Relaxed structures: Fm-3m Al(100) on P4/mmm BaNb4O6(001)

9 cells of Al(100) on 4 of BaNb4O6(001), with [01-1] along [100]; the film is strained by −0.9% and −0.9% in the plane and +1.2% along its normal. The learned potential PET-MAD placed the film on the substrate, for up to three pairs of terminations. DFT then relaxed up to 6 Å on each side of the interface, with the rest of the substrate held and the rest of the film rigid, and the same atoms of each slab alone.

The interface (Al54Ba8Nb32O48), relaxed in r2SCAN+rVV10:
142
Lattice="8.3617 0 0 0 8.3617 0 0 0 40.32" pbc="T T F"
O 2.086 2.09 6.651
O 6.266 2.09 6.651
O 2.086 6.27 6.651
O 6.266 6.27 6.651
Ba 0.002 0.001 6.759
Ba 4.183 0.001 6.759
Ba 0.002 4.182 6.759
Ba 4.183 4.182 6.759
O 2.088 -0.001 8.597
O 6.269 -0.001 8.597
O 0 2.092 8.597
O 4.18 2.092 8.597
O 2.088 4.18 8.597
O 6.269 4.18 8.597
O 0 6.273 8.597
O 4.18 6.273 8.597
Nb 2.091 2.091 8.691
Nb 6.272 2.091 8.691
Nb 2.091 6.272 8.691
Nb 6.272 6.272 8.691
Nb 2.092 0.003 10.73
Nb 6.273 0.003 10.73
Nb 4.179 2.088 10.73
Nb 8.36 2.088 10.73
O -0.001 4.178 10.705
Nb 2.092 4.183 10.73
O 4.18 4.178 10.705
Nb 6.273 4.183 10.73
Nb 4.179 6.269 10.73
Nb 8.36 6.269 10.73
O -0.001 8.359 10.705
O 4.18 8.359 10.705
Nb 2.09 2.09 12.745
Nb 6.271 2.09 12.745
Nb 2.09 6.271 12.745
Nb 6.271 6.271 12.745
O 2.09 0 12.836
O 6.271 0 12.836
O 0 2.09 12.836
O 4.181 2.09 12.836
O 2.09 4.181 12.836
O 6.271 4.181 12.836
O 0 6.271 12.836
O 4.181 6.271 12.836
Ba 0 0 14.823
Ba 4.181 0 14.823
O 2.09 2.09 14.823
O 6.271 2.09 14.823
Ba 0 4.181 14.823
Ba 4.181 4.181 14.823
O 2.09 6.271 14.823
O 6.271 6.271 14.823
O 2.066 -0.001 16.77
O 6.296 0 16.77
O 4.181 2.114 16.77
O 4.181 6.247 16.77
O 0 2.112 16.872
Nb 2.077 2.104 16.903
Nb 6.285 2.104 16.902
O 2.067 4.181 16.872
O 6.295 4.18 16.872
O 0.001 6.248 16.872
Nb 2.078 6.258 16.902
Nb 6.285 6.257 16.902
O 4.182 0 18.822
O 0.001 0 18.919
Nb 2.093 0.002 18.867
Nb 4.178 2.09 18.867
O 4.182 4.181 18.92
Nb 4.183 6.271 18.867
Nb 6.271 8.358 18.867
Nb 0.002 2.088 19.002
Nb 2.093 4.178 19.002
Nb 6.271 4.182 19.002
Nb 8.359 6.273 19.002
O 0.001 4.181 19.05
O 6.21 0.001 20.918
O 4.183 2.028 20.919
O 4.181 6.332 20.918
O 2.153 8.361 20.919
Nb 2.17 2.012 20.988
Nb 6.196 2.014 20.992
Nb 2.169 6.347 20.992
Nb 6.195 6.35 20.988
O 0.002 1.959 21.132
O 2.223 4.179 21.132
O 6.142 4.182 21.132
O -0.001 6.401 21.132
Al 0.001 1.459 23.019
Al 2.726 4.183 23.018
Al 5.645 4.18 23.019
Al 0.003 6.902 23.019
Al 2.718 1.468 23.679
Al 5.65 1.467 23.678
Al 0.006 4.181 23.735
Al 2.719 6.896 23.678
Al 5.65 6.896 23.679
Al 1.352 0.002 25.495
Al 4.186 0.002 25.523
Al 7.022 0.002 25.493
Al 4.186 2.837 25.495
Al 4.187 5.528 25.495
Al 1.4 2.788 25.569
Al 6.973 2.788 25.567
Al 1.401 5.577 25.569
Al 6.973 5.577 25.567
Al 0.006 1.395 27.465
Al 2.792 1.397 27.47
Al 5.582 1.396 27.47
Al 0.006 4.183 27.508
Al 2.794 4.183 27.466
Al 5.58 4.183 27.465
Al 0.006 6.971 27.465
Al 2.792 6.969 27.47
Al 5.582 6.969 27.47
Al 1.4 0.002 29.463
Al 4.188 0.002 29.463
Al 6.975 0.002 29.463
Al 1.4 2.789 29.463
Al 4.188 2.789 29.463
Al 6.975 2.789 29.463
Al 1.4 5.577 29.463
Al 4.188 5.577 29.463
Al 6.975 5.577 29.463
Al 0.004 1.394 31.492
Al 2.792 1.394 31.492
Al 5.579 1.394 31.492
Al 0.004 4.182 31.492
Al 2.792 4.182 31.492
Al 5.579 4.182 31.492
Al 0.004 6.969 31.492
Al 2.792 6.969 31.492
Al 5.579 6.969 31.492
Al 1.399 -0.001 33.536
Al 4.186 -0.001 33.536
Al 6.973 -0.001 33.536
Al 1.399 2.787 33.536
Al 4.186 2.787 33.536
Al 6.973 2.787 33.536
Al 1.399 5.574 33.536
Al 4.186 5.574 33.536
Al 6.973 5.574 33.536

The strained slab of Fm-3m Al(100) alone (Al54), relaxed in r2SCAN+rVV10:
54
Lattice="8.3617 0 0 0 8.3617 0 0 0 24" pbc="T T F"
Al 0.016 1.398 7.115
Al 2.803 1.398 7.115
Al 5.591 1.398 7.115
Al 0.016 4.185 7.115
Al 2.803 4.185 7.115
Al 5.591 4.185 7.115
Al 0.016 6.973 7.115
Al 2.803 6.973 7.115
Al 5.591 6.973 7.115
Al 1.41 0.005 9.079
Al 4.197 0.005 9.079
Al 6.984 0.005 9.079
Al 1.41 2.792 9.079
Al 4.197 2.792 9.079
Al 6.984 2.792 9.079
Al 1.41 5.579 9.079
Al 4.197 5.579 9.079
Al 6.984 5.579 9.079
Al 0.016 1.399 10.994
Al 2.804 1.399 10.994
Al 5.591 1.399 10.994
Al 0.016 4.186 10.994
Al 2.804 4.186 10.994
Al 5.591 4.186 10.994
Al 0.016 6.973 10.994
Al 2.804 6.973 10.994
Al 5.591 6.973 10.994
Al 1.41 0.005 13.015
Al 4.197 0.005 13.015
Al 6.984 0.005 13.015
Al 1.41 2.793 13.015
Al 4.197 2.793 13.015
Al 6.984 2.793 13.015
Al 1.41 5.58 13.015
Al 4.197 5.58 13.015
Al 6.984 5.58 13.015
Al 0.014 1.398 15.045
Al 2.801 1.398 15.045
Al 5.589 1.398 15.045
Al 0.014 4.185 15.045
Al 2.801 4.185 15.045
Al 5.589 4.185 15.045
Al 0.014 6.972 15.045
Al 2.801 6.972 15.045
Al 5.589 6.972 15.045
Al 1.408 0.003 17.088
Al 4.196 0.003 17.088
Al 6.983 0.003 17.088
Al 1.408 2.79 17.088
Al 4.196 2.79 17.088
Al 6.983 2.79 17.088
Al 1.408 5.577 17.088
Al 4.196 5.577 17.088
Al 6.983 5.577 17.088

The interface (Al54Ba8Nb32O48), relaxed in r2SCAN+rVV10:
142
Lattice="8.3617 0 0 0 8.3617 0 0 0 40.96" pbc="T T F"
O 2.089 0.001 6.507
O 6.27 0.001 6.507
O 0 2.088 6.509
O 4.181 2.088 6.509
O 2.089 4.181 6.507
O 6.27 4.181 6.507
O 0 6.269 6.509
O 4.181 6.269 6.509
Nb 2.097 2.096 6.628
Nb 6.277 2.096 6.628
Nb 2.097 6.277 6.628
Nb 6.277 6.277 6.628
Nb 0.002 2.088 8.562
Nb 4.183 2.088 8.562
Nb 2.094 4.172 8.563
Nb 6.275 4.172 8.563
Nb 0.002 6.269 8.562
Nb 4.183 6.269 8.562
Nb 2.094 8.353 8.563
Nb 6.275 8.353 8.563
O 0.003 4.178 8.668
O 4.184 4.178 8.668
O 0.003 8.359 8.668
O 4.184 8.359 8.668
Nb 2.092 2.09 10.65
Nb 6.273 2.09 10.65
Nb 2.092 6.271 10.65
Nb 6.273 6.271 10.65
O 2.091 -0.001 10.722
O 6.272 -0.001 10.722
O 0 2.087 10.721
O 4.181 2.087 10.721
O 2.091 4.18 10.722
O 6.272 4.18 10.722
O 0 6.268 10.721
O 4.181 6.268 10.721
Ba 0 0 12.697
Ba 4.181 0 12.697
O 2.09 2.09 12.697
O 6.271 2.09 12.697
Ba 0 4.181 12.697
Ba 4.181 4.181 12.697
O 2.09 6.271 12.697
O 6.271 6.271 12.697
O 2.09 0 14.684
O 6.271 0 14.684
O 0 2.09 14.684
O 4.181 2.09 14.684
O 2.09 4.181 14.684
O 6.271 4.181 14.684
O 0 6.271 14.684
O 4.181 6.271 14.684
Nb 2.09 2.09 14.776
Nb 6.271 2.09 14.776
Nb 2.09 6.271 14.776
Nb 6.271 6.271 14.776
O 0 0 16.802
Nb 2.091 0 16.792
O 4.181 0 16.802
Nb 0.001 2.091 16.791
Nb 4.18 2.091 16.791
O 0 4.181 16.802
Nb 2.091 4.179 16.791
O 4.181 4.181 16.802
Nb 6.271 4.181 16.791
Nb 4.181 6.271 16.792
Nb 8.36 6.271 16.792
Nb 6.271 8.361 16.79
O 6.272 0 18.91
O 0 2.09 18.91
Nb 2.091 2.091 18.884
O 4.181 2.089 18.911
Nb 6.271 2.091 18.893
O 2.09 4.181 18.911
O 6.272 4.181 18.911
O 0.001 6.271 18.912
Nb 2.091 6.271 18.877
O 4.181 6.271 18.91
Nb 6.272 6.271 18.884
O 2.09 8.361 18.912
O 2.088 2.091 20.834
O 6.277 2.087 20.832
O 2.098 6.267 20.838
O 6.271 6.272 20.834
Ba 0.011 4.19 20.956
Ba 4.165 4.198 20.96
Ba 4.171 8.349 20.956
Ba 0.009 8.354 20.952
Al 2.328 6.047 24.171
Al 2.318 0.459 24.329
Al 2.322 3.283 24.29
Al 5.091 6.053 24.288
Al 7.915 6.056 24.329
Al 5.131 0.478 24.393
Al 7.891 0.484 24.425
Al 7.897 3.243 24.394
Al 5.12 3.255 24.361
Al 0.945 1.872 26.305
Al 3.711 1.872 26.297
Al 6.502 1.872 26.316
Al 0.946 4.665 26.288
Al 3.709 4.665 26.281
Al 6.503 4.664 26.298
Al 0.945 7.429 26.296
Al 3.71 7.429 26.288
Al 6.503 7.43 26.305
Al 2.328 0.471 28.221
Al 5.107 0.47 28.216
Al 7.905 0.47 28.215
Al 2.328 3.267 28.219
Al 5.107 3.268 28.216
Al 7.905 3.268 28.216
Al 2.328 6.047 28.216
Al 5.108 6.047 28.219
Al 7.904 6.047 28.221
Al 0.933 1.868 30.237
Al 3.72 1.868 30.237
Al 6.507 1.868 30.237
Al 0.933 4.655 30.237
Al 3.72 4.655 30.237
Al 6.507 4.655 30.237
Al 0.933 7.442 30.237
Al 3.72 7.442 30.237
Al 6.507 7.442 30.237
Al 2.324 0.473 32.266
Al 5.111 0.473 32.266
Al 7.899 0.473 32.266
Al 2.324 3.26 32.266
Al 5.111 3.26 32.266
Al 7.899 3.26 32.266
Al 2.324 6.048 32.266
Al 5.111 6.048 32.266
Al 7.899 6.048 32.266
Al 0.931 1.865 34.309
Al 3.718 1.865 34.309
Al 6.505 1.865 34.309
Al 0.931 4.652 34.309
Al 3.718 4.652 34.309
Al 6.505 4.652 34.309
Al 0.931 7.44 34.309
Al 3.718 7.44 34.309
Al 6.505 7.44 34.309
